Relaxed crystal structures

Ca3PbBr8 (P63mc), relaxed in HSEsol:
{"group": "P6_3mc", "cell": {"a": 8.502, "c": 13.435}, "sites": [["Ca", "6c", 0.1673, 0.8327, 0], ["Pb", "2b", "1/3", "2/3", 0.2649], ["Br", "2a", 0, 0, 0.1122], ["Br", "2b", "1/3", "2/3", 0.8853], ["Br", "6c", 0.1583, 0.8417, 0.3829], ["Br", "6c", 0.489, 0.511, 0.1229]]}

Ca5Pb2GaBr16 (Cm), relaxed in HSEsol:
{"group": "Cm", "cell": {"a": 14.376, "b": 8.493, "c": 13.468, "beta": 90.44}, "sites": [["Ca", "2a", 0, 0, 0], ["Ca", "4b", 0.0894, 0.2507, 0.4994], ["Ca", "4b", 0.2508, 0.2513, 0.0009], ["Pb", "2a", 0.5007, 0, 0.761], ["Pb", "2a", 0.8348, 0, 0.2666], ["Ga", "2a", 0.3402, 0, 0.4995], ["Br", "2a", 0.0153, 0, 0.3801], ["Br", "2a", 0.1692, 0, 0.1143], ["Br", "2a", 0.1793, 0, 0.6097], ["Br", "2a", 0.3278, 0, 0.8853], ["Br", "2a", 0.5, 0, 0.3878], ["Br", "2a", 0.6627, 0, 0.6227], ["Br", "2a", 0.6749, 0, 0.1221], ["Br", "2a", 0.8317, 0, 0.8842], ["Br", "4b", 0.0869, 0.2349, 0.8798], ["Br", "4b", 0.2586, 0.2281, 0.3873], ["Br", "4b", 0.4144, 0.2672, 0.1252], ["Br", "4b", 0.4211, 0.2289, 0.6157]]}

Ca5Pb2SbBr16 (P1), relaxed in HSEsol:
{"group": "P1", "cell": {"a": 8.4, "b": 8.631, "c": 13.65, "alpha": 92.37, "beta": 88.87, "gamma": 119.97}, "sites": [["Sb", "1a", 0.1426, 0.8262, 0.0017], ["Ca", "1a", 0.3371, 0.1645, 0.5013], ["Ca", "1a", 0.1589, 0.3347, -0.0013], ["Ca", "1a", 0.8368, 0.1666, 0.499], ["Ca", "1a", 0.6486, 0.8398, -0.0017], ["Ca", "1a", 0.8345, 0.6636, 0.5003], ["Pb", "1a", 0.32, 0.6404, 0.2678], ["Pb", "1a", 0.664, 0.3442, 0.7622], ["Br", "1a", -0.0069, 0.0044, 0.1098], ["Br", "1a", 0, 0.0037, 0.6105], ["Br", "1a", 0.3064, 0.6602, 0.8875], ["Br", "1a", 0.6691, 0.3256, 0.3875], ["Br", "1a", 0.1623, 0.8354, 0.3847], ["Br", "1a", 0.3121, 0.1949, 0.86], ["Br", "1a", 0.1657, 0.3067, 0.3829], ["Br", "1a", 0.8131, 0.1644, 0.8965], ["Br", "1a", 0.6828, 0.8334, 0.3879], ["Br", "1a", 0.8472, 0.7182, 0.8717], ["Br", "1a", 0.4972, 0.5221, 0.1099], ["Br", "1a", 0.9846, 0.4946, 0.6169], ["Br", "1a", 0.4472, 0.9549, 0.1287], ["Br", "1a", 0.5119, 0.4907, 0.623], ["Br", "1a", 0.0002, 0.4544, 0.1473], ["Br", "1a", 0.5153, 0.032, 0.6244]]}

Ca5Pb2SnBr16 (Cm), relaxed in HSEsol:
{"group": "Cm", "cell": {"a": 14.841, "b": 8.513, "c": 13.428, "beta": 90.26}, "sites": [["Ca", "2a", 0, 0, 0], ["Ca", "4b", 0.0813, 0.2509, 0.4998], ["Ca", "4b", 0.251, 0.251, 0], ["Pb", "2a", 0.5011, 0, 0.2332], ["Pb", "2a", 0.8332, 0, 0.7354], ["Sn", "2a", 0.332, 0, 0.4971], ["Br", "2a", 0.007, 0, 0.6166], ["Br", "2a", 0.1603, 0, 0.3847], ["Br", "2a", 0.1666, 0, 0.8884], ["Br", "2a", 0.3254, 0, 0.117], ["Br", "2a", 0.5017, 0, 0.6155], ["Br", "2a", 0.654, 0, 0.3774], ["Br", "2a", 0.6791, 0, 0.8766], ["Br", "2a", 0.8348, 0, 0.1141], ["Br", "4b", 0.0888, 0.2384, 0.1157], ["Br", "4b", 0.2428, 0.2405, 0.6182], ["Br", "4b", 0.4108, 0.2667, 0.8775], ["Br", "4b", 0.4248, 0.2393, 0.3719]]}

Ca5Pb2HgBr16 (Cm), relaxed in HSEsol:
{"group": "Cm", "cell": {"a": 14.471, "b": 8.493, "c": 13.49, "beta": 90.49}, "sites": [["Ca", "2a", 0, 0, 0], ["Ca", "4b", 0.0876, 0.2509, 0.4996], ["Ca", "4b", 0.2509, 0.2511, 0.0002], ["Pb", "2a", 0.5004, 0, 0.7623], ["Pb", "2a", 0.8352, 0, 0.2652], ["Hg", "2a", 0.3391, 0, 0.4986], ["Br", "2a", 0.0125, 0, 0.3816], ["Br", "2a", 0.169, 0, 0.1133], ["Br", "2a", 0.1738, 0, 0.612], ["Br", "2a", 0.3271, 0, 0.8845], ["Br", "2a", 0.5033, 0, 0.3839], ["Br", "2a", 0.6604, 0, 0.623], ["Br", "2a", 0.6759, 0, 0.1214], ["Br", "2a", 0.8321, 0, 0.8845], ["Br", "4b", 0.0869, 0.2354, 0.8807], ["Br", "4b", 0.2543, 0.2306, 0.3839], ["Br", "4b", 0.4139, 0.267, 0.1241], ["Br", "4b", 0.4213, 0.2314, 0.6184]]}

Ca5Pb2HgBr16 (Cm), no spin, relaxed in HSEsol:
{"group": "Cm", "cell": {"a": 14.471, "b": 8.493, "c": 13.49, "beta": 90.49}, "sites": [["Ca", "2a", 0, 0, 0], ["Ca", "4b", 0.0876, 0.2509, 0.4996], ["Ca", "4b", 0.2509, 0.2511, 0.0002], ["Pb", "2a", 0.5004, 0, 0.7623], ["Pb", "2a", 0.8352, 0, 0.2652], ["Hg", "2a", 0.3391, 0, 0.4987], ["Br", "2a", 0.0125, 0, 0.3816], ["Br", "2a", 0.169, 0, 0.1133], ["Br", "2a", 0.1737, 0, 0.612], ["Br", "2a", 0.3271, 0, 0.8845], ["Br", "2a", 0.5033, 0, 0.3839], ["Br", "2a", 0.6603, 0, 0.623], ["Br", "2a", 0.6759, 0, 0.1215], ["Br", "2a", 0.8321, 0, 0.8846], ["Br", "4b", 0.0869, 0.2354, 0.8807], ["Br", "4b", 0.2543, 0.2306, 0.3839], ["Br", "4b", 0.4139, 0.267, 0.1241], ["Br", "4b", 0.4213, 0.2314, 0.6184]]}

SrCa5Pb2Br16 (Cm), relaxed in HSEsol:
{"group": "Cm", "cell": {"a": 15.031, "b": 8.507, "c": 13.411, "beta": 90.85}, "sites": [["Sr", "2a", 0, 0, 0], ["Ca", "2a", 0.329, 0, 0.4963], ["Ca", "4b", 0.0779, 0.2508, 0.4956], ["Ca", "4b", 0.251, 0.2508, 0.9954], ["Pb", "2a", 0.4982, 0, 0.7602], ["Pb", "2a", 0.8268, 0, 0.2648], ["Br", "2a", 0.0039, 0, 0.3777], ["Br", "2a", 0.1638, 0, 0.6068], ["Br", "2a", 0.1754, 0, 0.1109], ["Br", "2a", 0.3275, 0, 0.8813], ["Br", "2a", 0.4924, 0, 0.3824], ["Br", "2a", 0.649, 0, 0.6198], ["Br", "2a", 0.6777, 0, 0.1168], ["Br", "2a", 0.8284, 0, 0.88], ["Br", "4b", 0.0919, 0.2427, 0.8754], ["Br", "4b", 0.2389, 0.2395, 0.3819], ["Br", "4b", 0.4039, 0.2625, 0.1272], ["Br", "4b", 0.4203, 0.2336, 0.6176]]}

Ca5Pb2VBr16 (Cm), relaxed in HSEsol:
{"group": "Cm", "cell": {"a": 14.246, "b": 8.478, "c": 13.457, "beta": 90.82}, "sites": [["Ca", "2a", 0, 0, 0], ["Ca", "4b", 0.0933, 0.2512, 0.4987], ["Ca", "4b", 0.2508, 0.2513, 0.0014], ["Pb", "2a", 0.5002, 0, 0.759], ["Pb", "2a", 0.837, 0, 0.2679], ["V", "2a", 0.3442, 0, 0.4972], ["Br", "2a", 0.0186, 0, 0.3796], ["Br", "2a", 0.17, 0, 0.1154], ["Br", "2a", 0.1895, 0, 0.6061], ["Br", "2a", 0.3286, 0, 0.8862], ["Br", "2a", 0.4984, 0, 0.3881], ["Br", "2a", 0.6659, 0, 0.6232], ["Br", "2a", 0.6742, 0, 0.1225], ["Br", "2a", 0.8302, 0, 0.8838], ["Br", "4b", 0.0862, 0.2335, 0.8784], ["Br", "4b", 0.2631, 0.2204, 0.3866], ["Br", "4b", 0.4159, 0.2675, 0.1264], ["Br", "4b", 0.4202, 0.223, 0.61]]}
